Relaxed structures: C2/m Ni3Sn4(001) on I4/mmm TiAl3(001)

3 cells of Ni3Sn4(001) on 5 of TiAl3(001), with [130] along [120]; the film is strained by −0.5% and −0.6% in the plane and +0.6% along its normal. The learned potential PET-MAD placed the film on the substrate, for up to three pairs of terminations. DFT then relaxed up to 6 Å on each side of the interface, with the rest of the substrate held and the rest of the film rigid, and the same atoms of each slab alone.

The strained slab of C2/m Ni3Sn4(001) alone (27 Ni and 36 Sn atoms), relaxed in r2SCAN+rVV10:
63
Lattice="3.8156 7.6313 0 -7.6313 3.8156 0 0 0 26.88" pbc="T T F"
Sn -1.041 0.672 6.857
Sn -2.313 4.487 6.857
Sn -3.585 8.303 6.857
Ni -3.189 2.075 6.961
Ni -4.461 5.891 6.961
Ni 1.898 5.891 6.961
Sn -5.323 3.483 7.352
Sn 1.036 3.483 7.352
Sn -0.236 7.299 7.352
Ni -1.159 2.753 8.395
Ni -2.431 6.568 8.395
Ni -3.703 10.384 8.394
Sn -3.401 2.004 9.408
Sn -4.673 5.82 9.407
Sn 1.686 5.82 9.407
Sn -0.129 0.976 9.933
Sn -1.401 4.792 9.934
Sn -2.673 8.607 9.933
Ni -5.53 3.414 10.091
Ni 0.829 3.414 10.091
Ni -0.443 7.23 10.091
Ni -5.792 5.443 11.747
Ni 0.568 5.443 11.747
Ni -0.704 9.259 11.747
Sn -3.527 4.081 11.856
Sn -4.799 7.896 11.856
Sn 1.561 7.896 11.856
Sn -0.257 3.054 12.495
Sn -1.529 6.87 12.495
Sn -2.801 10.686 12.495
Ni -2.463 2.334 13.441
Ni -3.734 6.149 13.441
Ni 2.625 6.149 13.441
Sn -5.938 5.43 14.39
Sn 0.421 5.43 14.39
Sn -0.85 9.246 14.39
Sn -2.664 4.407 15.023
Sn -3.936 8.223 15.023
Sn 2.424 8.223 15.023
Ni -0.403 3.043 15.138
Ni -1.675 6.859 15.138
Ni -2.947 10.674 15.138
Ni 0.598 1.254 16.782
Ni -0.674 5.07 16.782
Ni -1.945 8.885 16.782
Sn -4.805 3.692 16.943
Sn 1.555 3.692 16.943
Sn 0.283 7.508 16.943
Sn -1.51 2.67 17.475
Sn -2.781 6.486 17.475
Sn -4.053 10.302 17.475
Ni -3.752 1.924 18.494
Ni -5.024 5.739 18.494
Ni 1.336 5.739 18.494
Sn 0.434 1.197 19.555
Sn -0.838 5.013 19.555
Sn -2.11 8.829 19.555
Ni -1.71 2.602 19.926
Ni -2.982 6.418 19.926
Ni -4.254 10.233 19.926
Sn -3.856 4.01 20.026
Sn -5.128 7.825 20.026
Sn 1.232 7.825 20.026

The interface (45 Al, 27 Ni, 36 Sn and 15 Ti atoms), relaxed in r2SCAN+rVV10:
123
Lattice="3.8156 7.6313 0 -7.6313 3.8156 0 0 0 40.32" pbc="T T F"
Al -3.818 3.811 7.138
Al -0.002 3.811 7.138
Al -3.818 7.626 7.138
Al -0.002 7.627 7.138
Al 3.814 7.626 7.138
Ti -1.91 1.902 7.243
Ti -5.726 5.718 7.243
Ti -1.91 5.718 7.243
Ti 1.906 5.718 7.243
Ti -1.91 9.534 7.243
Al -3.817 1.909 9.288
Al -0.001 1.909 9.288
Al -5.727 3.814 9.287
Al -1.912 3.814 9.287
Al 1.904 3.814 9.287
Al -3.817 5.724 9.288
Al -0.001 5.724 9.288
Al -1.912 7.63 9.287
Al 1.904 7.63 9.287
Al -3.817 9.54 9.288
Al -1.909 1.908 11.426
Al -5.725 5.723 11.426
Al -1.909 5.723 11.426
Al 1.906 5.723 11.426
Al -1.909 9.539 11.426
Ti 0 0 11.49
Ti -3.816 3.816 11.49
Ti 0 3.816 11.49
Ti -3.816 7.631 11.49
Ti 0 7.631 11.49
Al -0.016 1.902 13.598
Al -5.755 3.81 13.611
Al -1.925 3.81 13.595
Al 1.881 3.808 13.598
Al -3.84 5.716 13.6
Al -0.015 5.725 13.585
Al -1.933 7.631 13.589
Al 1.897 7.631 13.589
Al -3.835 9.532 13.604
Al -0.022 9.541 13.596
Al -0.027 7.633 15.635
Ti -1.948 1.899 15.727
Al -3.868 3.803 15.677
Al -0.034 3.799 15.686
Ti -1.944 5.712 15.718
Ti 1.877 5.712 15.722
Al -3.86 7.609 15.67
Al 3.769 7.619 15.72
Ti -5.771 5.711 15.818
Ti -1.955 9.544 15.792
Al -2.001 3.849 17.707
Al -0.042 5.731 17.683
Al -1.861 7.633 17.69
Al -3.91 9.442 17.743
Al -0.108 1.897 17.764
Al 1.805 3.809 17.836
Al -3.857 5.761 17.821
Al 1.816 7.591 17.777
Al -3.804 1.902 17.871
Al -5.707 3.812 17.936
Ni -0.082 7.502 19.311
Ni -3.7 4.016 19.602
Ni -4.732 7.967 19.942
Sn -1.369 2.773 20.198
Sn -2.504 6.642 20.217
Sn -4.044 10.508 20.216
Sn 0.606 5.366 20.529
Sn -5.762 5.568 20.546
Sn -0.845 9.477 20.69
Ni -0.321 1.051 21.728
Ni -1.598 4.806 21.7
Ni -2.949 8.678 21.748
Sn 1.154 7.87 22.354
Sn -3.852 4.113 22.534
Sn -5.13 7.892 22.606
Sn -0.578 3.062 23.27
Ni -5.931 5.516 23.295
Ni 0.42 5.521 23.328
Sn -1.838 6.88 23.258
Ni -0.856 9.337 23.334
Sn -3.11 10.722 23.27
Ni -4.978 3.714 24.987
Ni 1.381 3.714 24.987
Ni 0.109 7.53 24.987
Sn -2.714 2.352 25.096
Sn -3.985 6.168 25.096
Sn 2.374 6.168 25.096
Sn 0.556 1.325 25.735
Sn -0.716 5.141 25.735
Sn -1.988 8.957 25.735
Ni -2.921 4.42 26.681
Ni -4.193 8.236 26.681
Ni 2.166 8.236 26.681
Sn -5.125 3.701 27.63
Sn 1.235 3.701 27.63
Sn -0.037 7.517 27.63
Sn -1.851 2.678 28.263
Sn -3.123 6.494 28.263
Sn 3.237 6.494 28.263
Ni 0.41 1.314 28.378
Ni -0.862 5.13 28.378
Ni -2.134 8.945 28.378
Ni -6.22 3.341 30.022
Ni 0.14 3.341 30.022
Ni -1.132 7.156 30.022
Sn -5.264 5.779 30.183
Sn 1.096 5.779 30.183
Sn -0.176 9.595 30.183
Sn -0.696 0.941 30.715
Sn -1.968 4.757 30.715
Sn -3.24 8.573 30.715
Ni -4.21 4.01 31.734
Ni -5.482 7.826 31.734
Ni 0.877 7.826 31.734
Sn -6.384 3.284 32.795
Sn -0.025 3.284 32.795
Sn -1.297 7.1 32.795
Ni -0.897 0.873 33.166
Ni -2.169 4.689 33.166
Ni -3.441 8.505 33.166
Sn -3.043 2.281 33.266
Sn -4.314 6.096 33.266
Sn 2.045 6.096 33.266
